Relaxed point defects in Sr2La2O5 (Cmce)

Each is one defect in a periodic cell, named by the atoms that it adds and removes. Nearby atoms may have rearranged, and its site needn't be the most stable one. Unless it was free, the lattice is the bulk crystal's, which may come from another functional.

N in place of one O atom (La12NO29Sr12, charge -1), relaxed in r2SCAN:
54
Lattice="0 -6.8212 6.8575 6.1382 3.4106 6.8575 -6.1382 3.4106 6.8575" pbc="T T T"
La 0.034 -1.115 2.285
O -1.636 1.107 2.378
N 1.554 1.057 2.403
O 1.64 -1.169 4.535
O -1.585 -1.091 4.47
La 0.035 1.14 4.545
La -0.005 -2.291 5.728
O -1.592 2.345 5.791
O 1.594 2.35 5.828
Sr -2.524 0.012 6.825
O 0.007 0.01 6.85
Sr 2.529 -0.007 6.868
O -1.636 -2.256 7.889
O 1.596 -2.295 7.893
O -4.554 1.051 7.89
O 4.543 1.097 7.888
La 0.068 -4.569 8.029
La -0.005 2.273 7.983
La -0.016 -1.131 9.133
O -1.594 1.077 9.226
O 1.6 1.095 9.229
Sr -2.533 -3.433 10.288
O -0.019 -3.352 10.299
Sr 2.529 -3.421 10.298
Sr -3.609 -0.017 10.281
Sr 3.609 0.005 10.287
Sr -2.543 3.391 10.307
O 0.003 3.402 10.277
Sr 2.534 3.403 10.28
O 1.564 -1.025 11.335
O -1.604 -1.05 11.353
La 0.002 1.138 11.43
La -0.006 -2.263 12.569
O 4.503 -1.087 12.614
La 0.001 4.549 12.574
O -4.543 -1.087 12.655
O -1.572 2.333 12.7
O 1.602 2.316 12.659
Sr -3.603 -3.396 13.739
Sr 3.615 -3.4 13.73
Sr -2.539 -0.002 13.719
O 0 0.013 13.724
Sr 2.532 0.001 13.723
O -1.533 -2.344 14.716
O 1.598 -2.318 14.763
La -0.004 2.278 14.861
La 0 -1.145 16
O -1.6 1.084 16.093
O 1.577 1.064 16.111
O 0.001 3.395 17.141
O -1.582 -1.086 18.175
O 1.597 -1.112 18.172
La -0.012 1.134 18.291
O -0.011 -0.02 20.527

N in place of one O atom (La12NO29Sr12, charge +1), loosely relaxed in r2SCAN:
54
Lattice="0 -6.8212 6.8575 6.1382 3.4106 6.8575 -6.1382 3.4106 6.8575" pbc="T T T"
La -0.022 -1.198 2.272
O -1.465 1.027 2.407
O 1.473 -0.917 4.371
O -1.644 -1.075 4.52
La -0.055 1.131 4.644
La -0.01 -2.272 5.713
O 1.644 2.318 5.802
O -1.466 2.484 5.906
Sr -3.606 3.313 6.713
Sr -2.559 -0.079 6.882
Sr 2.528 0.028 6.854
O -0.042 0.059 6.864
O 1.545 -2.208 7.765
O -4.549 1.065 7.847
O -1.611 -2.304 7.898
O 4.542 1.087 7.886
La 0.208 -4.588 7.995
La 0.034 2.223 8.033
La 0.019 -1.154 9.122
O 1.59 1.053 9.231
O -1.592 1.087 9.297
O 0.115 -3.491 10.229
Sr -2.472 -3.418 10.186
Sr -3.605 -0.052 10.273
Sr 3.599 0.021 10.295
O -0.019 3.423 10.258
Sr 2.535 3.391 10.275
Sr 2.648 -3.378 10.375
Sr -2.522 3.361 10.39
O -1.572 -1.188 11.267
O 1.6 -1.069 11.325
La -0.049 1.094 11.443
La 0.083 -2.296 12.506
O -4.572 -0.965 12.532
La 0.025 4.529 12.573
O 4.565 -1.058 12.675
O -1.605 2.322 12.67
O 1.551 2.251 12.68
O -6.074 -3.386 13.727
Sr 3.656 -3.392 13.74
Sr 2.525 -0.006 13.703
O -0.087 -0.13 13.752
Sr -2.633 -0.031 13.786
O 1.542 -2.368 14.765
La -0.037 2.246 14.842
O -2.253 -2.098 15.206
N -3.727 -1.893 15.502
La 0.031 -1.129 16.045
O 1.562 1.016 16.072
O -1.578 1.129 16.142
O -0.006 3.444 17.092
O 1.658 -1.144 18.138
O -1.502 -1.034 18.255
La -0.016 1.168 18.282

N in place of one O atom (La12NO29Sr12, charge +3), loosely relaxed in r2SCAN:
54
Lattice="0 -6.8212 6.8575 6.1382 3.4106 6.8575 -6.1382 3.4106 6.8575" pbc="T T T"
O -1.435 0.915 2.237
La -0.014 -1.245 2.319
O -1.69 -1.101 4.481
O 1.461 -1.029 4.45
La -0.068 1.119 4.586
La -0.085 -2.243 5.711
O 1.556 2.32 5.799
O -1.523 2.438 5.819
O -0.108 0.039 6.824
Sr 2.481 0.012 6.794
Sr -2.639 -0.068 6.879
Sr 3.523 3.396 6.932
O -4.738 1.206 7.562
O 1.477 -2.217 7.728
O 4.545 1.171 7.774
O -1.619 -2.366 7.892
La 0.087 -4.433 7.98
La -0.039 2.202 7.979
O -4.494 4.017 8.736
La -0.024 -1.133 9.091
O -1.684 1 9.234
O 1.537 1.069 9.191
Sr -2.522 -3.434 10.141
O 0.097 -3.513 10.199
O 6.104 0.01 10.226
Sr 3.531 0.056 10.199
O -0.114 3.417 10.219
Sr -3.62 -0.14 10.344
Sr -2.601 3.17 10.287
Sr 2.487 3.384 10.26
Sr 2.627 -3.293 10.497
O -1.629 -1.233 11.251
O 1.571 -1.053 11.327
La -0.065 1.041 11.417
La 0.003 -2.302 12.502
La -0.092 4.387 12.471
O 1.51 2.217 12.629
O -1.64 2.289 12.62
O -4.634 -1.237 12.697
O 4.615 -1.228 12.835
Sr -3.638 -3.536 13.371
O -0.12 -0.121 13.732
Sr 2.506 -0.029 13.65
Sr -2.673 -0.011 13.777
O 1.469 -2.374 14.762
La -0.068 2.217 14.772
O -2.25 -2.215 15.003
N -3.462 -1.767 15.719
La 0.016 -1.143 16.005
O 1.559 1.07 16.011
O -1.634 1.129 16.092
O 1.535 -1.11 18.081
La -0.092 1.208 18.149
O -1.446 -0.779 18.498

N in place of one O atom (La12NO29Sr12, atomic moments summing to 0.7 μB), relaxed in r2SCAN:
54
Lattice="0 -6.8212 6.8575 6.1382 3.4106 6.8575 -6.1382 3.4106 6.8575" pbc="T T T"
La -0.01 -1.149 2.274
N 1.569 1.044 2.404
O -1.622 1.098 2.372
O 0.004 -3.407 3.439
O 1.565 -1.013 4.41
O -1.608 -1.096 4.48
La -0.017 1.148 4.58
La 0.003 -2.267 5.712
O -1.614 2.33 5.807
O 1.572 2.352 5.832
Sr 2.53 0.009 6.844
Sr -3.604 3.396 6.841
Sr -2.532 -0.011 6.856
O -0.002 -0.007 6.852
Sr 3.605 3.412 6.868
O -1.566 -2.354 7.885
O 1.605 -2.31 7.886
O -4.561 1.06 7.883
O 4.535 1.073 7.882
La -0.001 -4.557 8.008
La 0.008 2.269 7.995
La 0.009 -1.143 9.134
O -1.589 1.074 9.231
O 1.595 1.076 9.239
Sr -2.532 -3.413 10.281
O -0.006 -3.388 10.279
Sr 2.54 -3.374 10.327
Sr -3.602 0.006 10.279
Sr 3.608 0.008 10.283
Sr -2.475 3.406 10.283
O 0.01 3.403 10.287
Sr 2.526 3.414 10.288
O -1.591 -1.07 11.333
O 1.601 -1.07 11.347
La 0.004 1.132 11.438
La -0.007 -2.269 12.576
La -0.004 4.551 12.573
O -4.544 -1.067 12.666
O 4.562 -1.081 12.695
O -1.611 2.315 12.653
O 1.588 2.325 12.674
Sr -2.531 -0.012 13.729
O -0.001 0.003 13.724
Sr 2.534 -0.004 13.715
O -1.56 -2.351 14.747
O 1.598 -2.318 14.764
La 0.004 2.268 14.856
La 0.008 -1.139 15.996
O -1.581 1.087 16.117
O 1.61 1.099 16.095
O -1.597 -1.095 18.182
O 1.582 -1.079 18.177
La 0.006 1.142 18.291
O -0.009 0.001 20.553

N in place of one O atom (La12NO29Sr12, charge +2, atomic moments summing to 0.7 μB), loosely relaxed in r2SCAN:
54
Lattice="0 -6.8212 6.8575 6.1382 3.4106 6.8575 -6.1382 3.4106 6.8575" pbc="T T T"
La -0.032 -1.197 2.264
O -1.491 1.047 2.402
O 1.464 -0.89 4.352
O -1.643 -1.069 4.522
La -0.077 1.144 4.648
La 0.016 -2.245 5.686
O 1.626 2.327 5.803
O -1.473 2.521 5.92
Sr -3.653 3.273 6.626
O 0.071 -6.758 6.93
Sr -2.56 -0.105 6.904
Sr 2.522 0.038 6.85
O -0.052 0.058 6.864
Sr 3.636 3.406 6.893
O 1.55 -2.206 7.754
O -4.546 1.094 7.825
La 0.035 -4.521 7.948
O -1.573 -2.373 7.91
O 4.546 1.077 7.876
La 0.042 2.221 8.038
La 0.038 -1.149 9.118
O 1.594 1.053 9.235
O -1.589 1.087 9.308
O 0.146 -3.536 10.194
Sr -2.47 -3.401 10.206
Sr -3.6 -0.077 10.27
Sr 3.603 0.034 10.29
O -0.015 3.432 10.263
Sr 2.535 3.395 10.288
Sr 2.638 -3.337 10.404
Sr -2.496 3.29 10.411
O -1.549 -1.195 11.249
O 1.62 -1.094 11.316
La -0.028 1.08 11.445
La 0.087 -2.294 12.518
O -4.563 -0.997 12.546
La -0.006 4.51 12.571
O 4.57 -1.072 12.709
O 1.548 2.246 12.691
O -1.612 2.309 12.661
Sr 2.526 -0.008 13.698
O -0.088 -0.142 13.755
Sr -2.63 0.007 13.751
O 1.536 -2.37 14.77
La -0.036 2.242 14.841
O -2.286 -2.098 15.204
N -3.609 -1.883 15.531
La 0.088 -1.109 16.059
O 1.576 1.012 16.062
O -1.573 1.111 16.139
O 0 3.438 17.095
O 1.647 -1.129 18.149
O -1.508 -1.02 18.267
La -0.035 1.178 18.283
